Relaxed point defects in BaTaO2N (P4/mmm)

Each is one defect in a periodic cell, named by the atoms that it adds and removes. Nearby atoms may have rearranged, and its site needn't be the most stable one. Unless it was free, the lattice is the bulk crystal's, which may come from another functional.

Ta in place of one N atom (Ba12N11O24Ta13, charge +2), loosely relaxed in r2SCAN:
60
Lattice="-4.1009 -8.2017 -4.104 4.1009 -8.2017 4.104 -8.2017 4.1009 4.104" pbc="T T T"
O -4.106 -6.161 -2.138
O -6.108 -8.23 -2.039
O -8.192 -6.177 -2.023
Ta -6.138 -6.159 -2.026
Ta -2.013 -10.256 -1.938
Ta -2 -6.137 -1.936
N -2.094 -6.146 -0.087
Ba -4.036 -12.321 0.015
N -2.075 -10.218 -0.042
Ba -8.172 -8.197 0.018
Ba -4.062 -8.187 -0.005
Ba 0.028 -8.132 0.038
N -6.159 -6.135 0.011
Ba 0.025 -4.165 0.034
Ba -8.183 -4.12 0.033
Ba -4.085 -4.089 -0.008
N -2.053 -2.084 -0.002
Ta -6.05 -10.27 1.879
O -8.235 -2.049 1.935
O -2.008 -12.282 2.049
O -2.056 -8.184 2.022
O -8.19 -6.115 2.037
Ta -6.073 -6.126 1.987
O -4.082 -6.128 2.029
O -0.021 -6.142 2.03
O -10.245 -4.096 1.974
O -6.128 -4.078 2.024
O -4.087 -2.057 2.039
Ta -2.056 -2.082 2.02
O -6.127 -0.021 2.012
O -6.078 -12.3 2.075
O -4.094 -10.244 2.123
O 0.013 -10.182 2.064
O -10.233 -8.207 2.052
O -6.096 -8.197 2.084
O 2.078 -8.192 2.09
O -2.052 -4.107 2.058
Ta -6.107 -2.053 2.145
O 0.005 -2.112 2.058
Ta -2.032 -10.233 2.203
Ta -2.01 -6.158 2.182
Ta -8.283 -10.236 3.932
N -2.039 -10.233 4.08
Ba -4.094 -8.172 4.122
Ba 0.039 -8.214 4.121
Ba -8.083 -7.633 4.146
N -2.049 -6.17 4.078
N -6.131 -6.057 4.109
Ba -4.085 -4.118 4.11
N -6.161 -2.053 4.065
N -2.05 -2.04 4.091
N -6.143 1.966 4.05
N 1.969 -6.155 4.165
Ba -8.092 3.558 4.159
O -4.011 -2.059 6.004
O -6.139 -8.195 6.098
O -4.078 -6.166 6.134
Ta -1.972 -6.193 6.216
Ta -6.095 -6.11 6.156
Ta -6.109 -2.032 6.175

Ta in place of one N atom (Ba12N11O24Ta13, charge +6), loosely relaxed in r2SCAN:
60
Lattice="-4.1009 -8.2017 -4.104 4.1009 -8.2017 4.104 -8.2017 4.1009 4.104" pbc="T T T"
O -2.037 -12.253 -2.02
O -4.032 -6.527 -2.037
Ta -6.247 -6.247 -1.988
Ta -1.86 -6.345 -1.804
Ba -0.23 -11.477 -0.148
Ba -4.107 -4.12 -0.114
Ba -4.042 -12.315 -0.012
N -6.138 -10.261 0.04
Ba -4.114 -8.238 0.006
N -10.232 -6.162 0
N -6.068 -6.155 -0.022
N -2.012 -6.101 0.013
Ba -8.183 -4.124 -0.038
N -2.029 -2.231 -0.024
N -1.666 -14.263 0.127
N -2.16 -10.096 0.112
N -6.107 -1.988 0.06
Ta 0.287 -13.959 0.324
Ta -6.085 -10.305 1.852
Ta -10.324 -6.129 1.874
O -8.132 -6.053 1.921
Ta -6.067 -2.075 1.921
Ta -2.083 -2.135 1.887
Ta -2.125 -10.234 2.032
Ta -6.119 -6.145 1.964
O -6.111 -4.089 2.049
O -8.166 -2.019 2.043
O 0.01 -2.043 2.032
O -2.116 -0.044 2.001
O -6.162 -12.309 2.088
O -2.041 -12.261 2.092
O 0.043 -10.183 2.074
O -6.124 -8.202 2.14
O 2.128 -8.188 2.135
O -2.039 -8.139 2.108
Ta -2.078 -6.164 2.148
O -4.054 -6.12 2.054
O 0.083 -6.148 2.137
O -10.136 -4.152 2.063
O -1.999 -4.118 2.095
O -4.066 -2.095 2.059
O -6.094 0.006 2.093
O -4.132 -10.242 2.197
O -8.063 -10.137 2.371
Ba -8.249 3.731 4.019
Ba -4.136 -8.189 4.102
Ba 0.003 -8.211 4.076
N -2.031 -6.152 4.123
N -6.112 -6.088 4.129
Ba -4.09 -4.092 4.055
Ba -8.136 -0.051 4.098
Ba -4.091 -0.021 4.096
Ba -8.118 -4.012 4.15
N -6.043 -2.046 4.248
O -6.579 -8.742 5.496
Ta -6.176 -5.982 6.045
O -4.107 -6.27 6.147
Ta -2.073 -6.211 6.07
O 0.022 -6.16 6.128
Ta -6.15 -1.965 6.098

Ta in place of one N atom (Ba12N11O24Ta13, charge +8), loosely relaxed in r2SCAN:
60
Lattice="-4.1009 -8.2017 -4.104 4.1009 -8.2017 4.104 -8.2017 4.1009 4.104" pbc="T T T"
O -3.966 -6.551 -2.228
O -4.07 -10.264 -2.063
Ta -6.173 -6.212 -1.927
Ta -1.89 -6.273 -1.772
Ba -4.001 -12.322 -0.054
Ba -4.093 -4.076 -0.09
N -2.005 -2.206 -0.065
N -1.53 -14.02 0.043
Ba -0.305 -11.486 -0.036
N -6.133 -10.186 -0.032
Ba -8.164 -8.183 0.004
Ba -4.095 -8.203 -0.02
N -10.222 -6.16 -0.01
N -6.065 -6.211 -0.025
N -2.026 -6.071 0.028
Ba -8.132 -4.132 -0.039
N -6.118 -1.962 0.05
Ba -0.099 -0.426 -0.041
N -2.12 -10.006 0.098
Ba 0.024 -8.081 0.075
Ta -6.044 -10.448 1.772
Ta -10.298 -6.107 1.869
O -10.15 -4.092 1.929
Ta -2.093 -2.122 1.922
Ta -6.087 -1.952 1.929
O -2.068 -0.003 1.92
O -4.019 -14.369 1.997
O -10.179 -8.157 2.048
O -8.106 -6.075 1.955
O -6.114 -4.037 2.047
O -4.065 -2.063 2.03
O -8.162 -2.001 2.042
O -6.065 -12.364 2.131
O -2.016 -12.232 2.098
O -4.126 -10.222 2.137
Ta -2.135 -10.181 2.073
O 0.036 -10.161 2.104
O 2.049 -8.212 2.127
O -2.053 -8.118 2.128
O -4.098 -6.162 2.057
O 0.09 -6.137 2.128
Ta -6.135 -5.9 2.094
O -2.043 -4.089 2.084
O -6.078 0.02 2.095
Ta -2.102 -6.152 2.18
O -6.513 -8.876 2.827
Ta -7.871 -9.914 4.147
Ba -4.179 -8.174 4.107
Ba 0.009 -8.175 4.088
N -6.135 -6.123 4.069
N -2.022 -6.109 4.122
Ba -4.093 -4.074 4.084
Ba -8.143 -0.026 4.118
N -6.042 -2.034 4.193
O -6.568 -8.73 5.539
Ta -6.148 -1.979 6.032
O -4.088 -6.235 6.117
Ta -2.051 -6.196 6.084
Ta -6.199 -5.988 6.091
O -4.012 -2.445 6.364

Ta in place of one N atom (Ba12N11O24Ta13, charge +7, atomic moments summing to 0.7 μB), loosely relaxed in r2SCAN:
60
Lattice="-4.1009 -8.2017 -4.104 4.1009 -8.2017 4.104 -8.2017 4.1009 4.104" pbc="T T T"
O -3.987 -6.475 -2.179
Ta -6.159 -6.199 -1.962
Ta -1.902 -6.292 -1.794
Ba -0.269 -11.444 -0.053
Ba -4.092 -4.075 -0.105
N -2.015 -2.215 -0.056
N -1.534 -14.099 0.05
Ba -4.003 -12.328 -0.044
N -6.115 -10.199 -0.014
Ba -8.149 -8.188 0.002
Ba -4.103 -8.204 -0.027
N -10.217 -6.162 -0.008
N -6.066 -6.205 -0.025
N -2.024 -6.075 0.018
Ba -8.159 -4.133 -0.04
Ba -0.069 -0.382 -0.045
N -2.188 -10.047 0.128
Ba 0.026 -8.069 0.076
N -6.119 -1.964 0.066
Ta -6.06 -10.442 1.8
Ta -10.309 -6.122 1.864
Ta -2.091 -2.117 1.91
Ta -6.088 -1.96 1.931
O -2.062 -0.017 1.932
O -8.108 -6.058 1.951
O -10.157 -4.123 2.004
O -6.104 -4.046 2.04
O -4.064 -2.067 2.046
O 0.024 -2.075 2.024
O -8.169 -2.018 2.041
O -6.079 -12.383 2.088
O -2.031 -12.25 2.109
Ta -2.153 -10.185 2.054
O 0.037 -10.158 2.097
O -10.182 -8.157 2.055
O 2.056 -8.216 2.132
O -2.052 -8.123 2.117
O -4.096 -6.166 2.051
O 0.08 -6.141 2.14
Ta -6.127 -5.912 2.063
O -2.041 -4.101 2.092
O -6.082 0.014 2.107
O -4.142 -10.231 2.188
Ta -2.09 -6.149 2.168
O -6.512 -8.792 2.76
Ba -4.177 -8.174 4.102
Ba 0.01 -8.185 4.087
N -6.125 -6.099 4.074
N -2.035 -6.143 4.117
Ba -4.083 -4.074 4.082
Ba -8.145 -0.04 4.11
Ta -7.817 -9.855 4.152
N -6.048 -2.045 4.212
O -6.537 -8.712 5.519
O -4.093 -6.243 6.13
Ta -2.039 -6.2 6.072
O 0.076 -6.177 6.091
Ta -6.183 -5.992 6.083
Ta -6.135 -1.98 6.064
O -4.023 -2.376 6.335

Ta in place of one Ba atom (Ba11N12O24Ta13, charge +3), loosely relaxed in r2SCAN:
60
Lattice="-4.1009 -8.2017 -4.104 4.1009 -8.2017 4.104 -8.2017 4.1009 4.104" pbc="T T T"
Ta -2.16 -6.224 -2.053
O -4.039 -10.327 -1.895
O -1.965 -8.261 -1.896
Ta -6.145 -6.153 -1.907
O -6.154 -8.169 -1.806
O -4.147 -6.043 -1.79
Ba -0.024 -12.337 -0.017
N -6.119 -10.252 0.046
Ba -4.087 -8.224 0.036
N -2.055 -6.193 -0.027
N -10.255 -6.145 0.016
Ba -8.315 -4.094 -0.047
Ba -4.105 -4.069 -0.006
N -6.117 -2.073 0.005
N -1.687 -14.71 0.097
N -2.002 -10.303 0.073
N -6.198 -6.151 0.062
N -1.507 -1.404 0.081
Ta -6.152 -10.293 1.88
Ta -2.057 -10.261 1.941
Ta -10.313 -6.098 1.922
O -2 -4.036 1.9
O -8.271 -2.041 1.894
Ta -6.227 -2.027 1.857
O -3.98 -2.027 1.928
Ta -1.967 -1.925 1.908
O -2.071 -12.34 2.043
O 0.037 -6.19 2.047
Ta -6.225 -6.128 1.997
O -4.097 -6.149 2.029
Ta -2.084 -6.138 1.966
O -6.135 -0.014 2.003
O -4.137 -10.27 2.146
O 0.094 -10.219 2.132
O -10.19 -8.263 2.087
O -2.046 -8.202 2.053
O -8.181 -6.181 2.08
O -6.17 -4.111 2.065
O -6.193 -8.271 2.159
Ba -4.078 -4.065 3.943
Ba -4.09 -8.177 4.028
Ba 0.031 -4.132 4.05
Ba -4.144 0.015 4.035
Ba -8.234 0.077 3.995
Ba 0.011 -8.174 4.062
N -6.128 -6.127 4.143
N -2.026 -6.128 4.051
Ba -8.235 -4.114 4.059
N -6.167 -2.008 4.059
N -6.902 -10.857 4.259
Ta -6.225 -1.992 5.884
Ta -6.112 -6.146 5.998
Ta -2.086 -6.119 6.026
O -6.142 -8.209 6.123
O -4.05 -6.206 6.065
O 0.044 -6.162 6.098
O -5.914 -4.068 6.104
O -2.015 -4.14 6.084
O -4.129 -2.282 6.123
Ta -4.507 -3.623 7.748

N in place of one Ta atom (Ba12N13O24Ta11, charge -4), loosely relaxed in r2SCAN:
60
Lattice="-4.1009 -8.2019 -4.1038 4.1009 -8.2019 4.1038 -8.2019 4.1009 4.1038" pbc="T T T"
Ba -4.087 -8.124 -4.042
O -6.16 -8.175 -2.041
Ta -6.189 -6.121 -2.029
O -4.361 -5.93 -2.03
Ba -4.071 -8.114 -0.065
Ba -4.013 -4.166 -0.087
N -2.038 -10.197 -0.005
Ba -8.195 -8.196 0.006
N -10.264 -6.114 0.048
N -6.216 -6.129 0.028
N -6.054 -2.061 -0.017
N -2.05 -1.981 -0.002
Ba 0.083 -12.375 0.108
Ba -8.21 -4.037 0.053
N -2.069 -6.281 0.168
N -10.264 -2.928 1.937
O -2.183 -12.227 2.047
O -4.091 -10.179 2.019
Ta -2.056 -10.215 2.032
O -0.008 -10.173 2.016
Ta -10.25 -6.252 2.012
Ta -2.075 -6.148 2.004
O -10.251 -4.248 2.01
O -6.121 -4.093 2.04
Ta -6.101 -2.054 2.014
O -0.017 -2.12 2.049
O -4.021 -2.03 2.049
O -7.932 -1.874 2.034
O -4.173 -14.261 2.084
O -8.2 -10.203 2.055
Ta -6.139 -10.229 2.099
Ta 2.041 -10.233 2.092
O -6.127 -8.195 2.065
O -2.072 -8.21 2.14
O -8.174 -6.216 2.082
Ta -6.165 -6.142 2.092
O -4.122 -6.149 2.092
O -0.004 -6.131 2.07
O -2.072 -4.109 2.053
O 2.045 -4.122 2.058
Ta -2.024 -2.038 2.083
O -6.026 0.041 2.101
N -6.131 -10.409 3.956
Ba -8.237 -4.008 4.015
N -2.036 -2.043 4.05
Ba -8.302 -0.093 3.99
Ba 0.002 -8.179 4.103
N -6.149 -6.071 4.086
N 1.991 -6.127 4.097
Ba -4.094 -4.085 4.108
Ba -0.011 -4.094 4.106
N -6.093 -2.05 4.13
Ba -4.179 -8.266 4.201
N -2.079 -6.195 4.18
O -6.151 -8.001 6.137
Ta -2.062 -6.137 6.103
O -2.058 -4.089 6.077
Ta -6.156 -2.05 6.149
O -4.1 -6.082 6.185
O -6.14 -4.028 6.162
